Relaxed structures: R-3m RbTbSe2(10-14) on Pn-3m Cu2O(110)

2 cells of RbTbSe2(10-14) on 3 of Cu2O(110), with [1-210] along [001]; the film is strained by +0.6% and −3.1% in the plane and +0.7% along its normal. The learned potential PET-MAD placed the film on the substrate, for up to three pairs of terminations. DFT then relaxed up to 6 Å on each side of the interface, with the rest of the substrate held and the rest of the film rigid, and the same atoms of each slab alone.

The interface (96 Cu, 48 O, 12 Rb, 24 Se and 12 Tb atoms), relaxed in r2SCAN+rVV10:
192
Lattice="4.2398 0 0 0 17.9879 0 0 0 53.76" pbc="T T F"
Cu 1.817 3.002 6.612
Cu 1.817 8.998 6.612
Cu 1.817 14.994 6.612
O 2.245 0.005 7.294
O 0.049 3.002 7.265
O 2.245 6.001 7.294
O 0.049 8.998 7.265
O 2.245 11.997 7.294
O 0.049 14.994 7.265
Cu 3.363 1.411 7.423
Cu 3.365 4.595 7.427
Cu 3.363 7.407 7.423
Cu 3.365 10.591 7.427
Cu 3.363 13.403 7.423
Cu 3.365 16.587 7.427
Cu 1.143 0.005 8.741
Cu 1.143 6.001 8.741
Cu 1.143 11.997 8.741
Cu 0.923 2.997 8.928
Cu 0.923 8.993 8.928
Cu 0.923 14.989 8.928
O 0.05 0.005 10.241
O 0.05 6.001 10.241
O 0.05 11.997 10.241
Cu 3.24 1.518 10.284
O 2.153 3.004 10.308
Cu 3.244 4.486 10.279
Cu 3.24 7.514 10.284
O 2.153 9 10.308
Cu 3.244 10.482 10.279
Cu 3.24 13.51 10.284
O 2.153 14.996 10.308
Cu 3.244 16.478 10.279
Cu 1.06 0 11.763
Cu 1.06 2.998 11.763
Cu 1.06 5.996 11.763
Cu 1.06 8.994 11.763
Cu 1.06 11.992 11.763
Cu 1.06 14.99 11.763
O 2.12 0 13.262
Cu 3.18 1.499 13.262
O 0 2.998 13.262
Cu 3.18 4.497 13.262
O 2.12 5.996 13.262
Cu 3.18 7.495 13.262
O 0 8.994 13.262
Cu 3.18 10.493 13.262
O 2.12 11.992 13.262
Cu 3.18 13.491 13.262
O 0 14.99 13.262
Cu 3.18 16.489 13.262
Cu 1.06 0 14.761
Cu 1.06 2.998 14.761
Cu 1.06 5.996 14.761
Cu 1.06 8.994 14.761
Cu 1.06 11.992 14.761
Cu 1.06 14.99 14.761
O 0 0 16.26
Cu 3.18 1.499 16.26
O 2.12 2.998 16.26
Cu 3.18 4.497 16.26
O 0 5.996 16.26
Cu 3.18 7.495 16.26
O 2.12 8.994 16.26
Cu 3.18 10.493 16.26
O 0 11.992 16.26
Cu 3.18 13.491 16.26
O 2.12 14.99 16.26
Cu 3.18 16.489 16.26
Cu 1.06 0 17.759
Cu 1.06 2.998 17.759
Cu 1.06 5.996 17.759
Cu 1.06 8.994 17.759
Cu 1.06 11.992 17.759
Cu 1.06 14.99 17.759
O 2.12 0 19.258
Cu 3.18 1.499 19.258
O 0 2.998 19.258
Cu 3.18 4.497 19.258
O 2.12 5.996 19.258
Cu 3.18 7.495 19.258
O 0 8.994 19.258
Cu 3.18 10.493 19.258
O 2.12 11.992 19.258
Cu 3.18 13.491 19.258
O 0 14.99 19.258
Cu 3.18 16.489 19.258
Cu 1.06 0 20.757
Cu 1.06 2.998 20.757
Cu 1.06 5.996 20.757
Cu 1.06 8.994 20.757
Cu 1.06 11.992 20.757
Cu 1.06 14.99 20.757
O 0 0 22.256
Cu 3.18 1.499 22.256
O 2.12 2.998 22.256
Cu 3.18 4.497 22.256
O 0 5.996 22.256
Cu 3.18 7.495 22.256
O 2.12 8.994 22.256
Cu 3.18 10.493 22.256
O 0 11.992 22.256
Cu 3.18 13.491 22.256
O 2.12 14.99 22.256
Cu 3.18 16.489 22.256
Cu 1.06 0 23.755
Cu 1.06 2.998 23.755
Cu 1.06 5.996 23.755
Cu 1.06 8.994 23.755
Cu 1.06 11.992 23.755
Cu 1.06 14.99 23.755
Cu 3.267 4.5 25.089
O 2.317 6.085 25.078
Cu 3.158 13.466 25.089
O 4.108 15.036 25.139
O 4.239 2.948 25.244
Cu 3.395 7.567 25.216
O 2.227 11.876 25.158
Cu 3.044 16.531 25.204
O 1.996 0.044 25.321
Cu 3.111 1.502 25.261
Cu 3.356 10.432 25.264
O 0.273 9.016 25.447
Cu 1.095 5.977 26.446
Cu 1.029 12.016 26.547
Cu 0.809 0.05 26.745
Cu 0.794 15.013 26.727
Cu 0.916 2.927 26.858
Cu 1.202 9.035 27.075
O 3.967 5.902 27.659
Cu 2.889 4.412 27.793
Cu 2.837 13.594 27.801
O 3.998 12.158 27.863
Cu 2.989 7.449 27.957
Cu 3.024 10.597 28.047
Cu 2.775 16.457 28.017
Cu 2.875 1.52 28.191
O 3.864 17.953 28.165
O 1.74 14.967 28.278
O 1.884 3.029 28.402
O 2.276 9.021 28.657
Cu 0.787 6.456 29.091
Cu 0.844 11.488 29.238
Cu 0.668 16.9 29.351
Tb 3.04 8.926 30.851
Rb 3.044 4.272 30.953
Rb 3.083 13.566 30.998
Se 0.997 7.014 31.236
Se 1.002 10.877 31.395
Se 0.965 16.051 31.414
Tb 3.062 17.986 31.49
Se 0.934 1.861 31.56
Se 3.077 8.951 33.944
Se 3.064 17.93 34.273
Tb 0.943 1.9 34.405
Rb 0.948 6.372 34.43
Tb 0.956 10.823 34.376
Rb 0.948 15.33 34.515
Se 3.065 3.818 34.61
Se 3.074 12.761 34.583
Se 0.951 1.75 37.27
Se 0.951 10.744 37.27
Tb 3.069 3.669 37.499
Rb 3.069 8.169 37.502
Tb 3.069 12.663 37.499
Rb 3.069 17.163 37.502
Se 0.948 5.592 37.733
Se 0.948 14.586 37.733
Se 3.07 3.606 40.399
Se 3.07 12.6 40.399
Rb 0.95 1.031 40.63
Tb 0.949 5.525 40.628
Rb 0.95 10.025 40.63
Tb 0.949 14.519 40.628
Se 3.068 7.448 40.862
Se 3.068 16.442 40.862
Se 0.95 5.434 43.536
Se 0.95 14.428 43.536
Rb 3.071 2.902 43.793
Tb 3.068 7.321 43.762
Rb 3.071 11.896 43.793
Tb 3.068 16.315 43.762
Se 0.947 0.302 43.871
Se 0.947 9.296 43.871
Tb 0.945 0.343 46.625
Se 3.07 7.362 46.639
Tb 0.945 9.337 46.625
Se 3.07 16.356 46.639
Se 3.067 2.115 47.135
Se 3.067 11.108 47.135
Rb 0.953 4.768 47.154
Rb 0.953 13.762 47.154

The strained slab of R-3m RbTbSe2(10-14) alone (12 Rb, 24 Se and 12 Tb atoms), relaxed in r2SCAN+rVV10:
48
Lattice="4.2398 0 0 0 17.9879 0 0 0 30.24" pbc="T T F"
Rb 3.07 4.449 7.025
Rb 3.067 13.442 7.025
Se 0.948 7.096 7.06
Se 0.948 16.089 7.063
Se 0.948 1.862 7.544
Se 0.947 10.856 7.544
Tb 3.067 8.881 7.565
Tb 3.068 17.874 7.565
Se 3.067 8.912 10.314
Se 3.068 17.906 10.315
Tb 0.949 1.896 10.43
Rb 0.947 6.318 10.41
Tb 0.948 10.89 10.431
Rb 0.949 15.314 10.415
Se 3.067 3.792 10.645
Se 3.067 12.786 10.645
Se 0.949 1.764 13.328
Se 0.949 10.758 13.328
Tb 3.067 3.683 13.557
Rb 3.067 8.183 13.559
Tb 3.067 12.677 13.557
Rb 3.067 17.177 13.559
Se 0.946 5.606 13.79
Se 0.946 14.6 13.79
Se 3.068 3.62 16.456
Se 3.068 12.614 16.456
Rb 0.948 1.045 16.687
Tb 0.947 5.539 16.685
Rb 0.948 10.039 16.687
Tb 0.947 14.533 16.685
Se 3.066 7.462 16.919
Se 3.066 16.456 16.919
Se 0.948 5.448 19.593
Se 0.948 14.442 19.593
Rb 3.069 2.917 19.85
Tb 3.066 7.335 19.819
Rb 3.069 11.911 19.85
Tb 3.066 16.329 19.819
Se 0.945 0.316 19.928
Se 0.945 9.31 19.928
Tb 0.943 0.357 22.682
Se 3.068 7.377 22.696
Tb 0.943 9.351 22.682
Se 3.068 16.37 22.696
Se 3.065 2.129 23.192
Rb 0.951 4.782 23.211
Se 3.065 11.123 23.192
Rb 0.951 13.776 23.211
